Relaxed surfaces of Cu2InGaS4 (I-42m)

Miller indices refer to the conventional cell with roughly a = 5.5 Å, c = 10.9 Å. A slab's termination, or an adsorbate's site, needn't be the most stable one. Unless it was free, the lattice is the bulk crystal's, which may come from another functional.

A (001) slab (6 Cu, 3 Ga, 3 In and 12 S atoms), relaxed in r2SCAN:
24
Lattice="5.4268 0 0 0 5.4268 0 0 0 30.502" pbc="T T F"
Cu 0 2.713 8.182
S 1.578 1.322 8.392
S 3.848 4.105 8.392
In 0 0 9.835
Ga 2.713 2.713 9.856
S 3.994 1.442 11.295
S 1.433 3.985 11.295
Cu 2.713 0 12.554
Cu 0 2.713 12.558
S 1.275 1.272 13.82
S 4.152 4.155 13.82
Ga 0 0 15.251
In 2.713 2.713 15.251
S 4.152 1.272 16.682
S 1.275 4.155 16.682
Cu 2.713 0 17.948
Cu 0 2.713 17.944
S 1.433 1.442 19.207
S 3.994 3.985 19.207
Ga 2.713 2.713 20.646
In 0 0 20.667
S 3.848 1.322 22.11
S 1.578 4.105 22.11
Cu 0 2.713 22.32

A (001) slab (6 Cu, 3 Ga, 3 In and 12 S atoms), relaxed in r2SCAN with the first 8 atoms held:
24
Lattice="5.4268 0 0 0 5.4268 0 0 0 29.239" pbc="T T F"
Cu 2.713 0 12.557
Cu 0 2.713 12.557
S 1.44 1.44 13.82
S 3.987 3.987 13.82
In 0 0 15.251
Ga 2.713 2.713 15.251
S 3.987 1.44 16.682
S 1.44 3.987 16.682
Cu 2.713 0 7.481
Cu 0 2.713 7.481
S 1.232 1.232 8.266
S 4.194 4.194 8.266
Ga 0 0 9.877
In 2.713 2.713 9.865
S 4.174 1.253 11.277
S 1.253 4.174 11.277
Cu 2.713 0 18.02
Cu 0 2.713 18.02
S 1.289 1.289 19.208
S 4.138 4.138 19.208
Ga 0 0 20.702
In 2.713 2.713 20.796
S 4.174 1.253 22.069
S 1.253 4.174 22.069
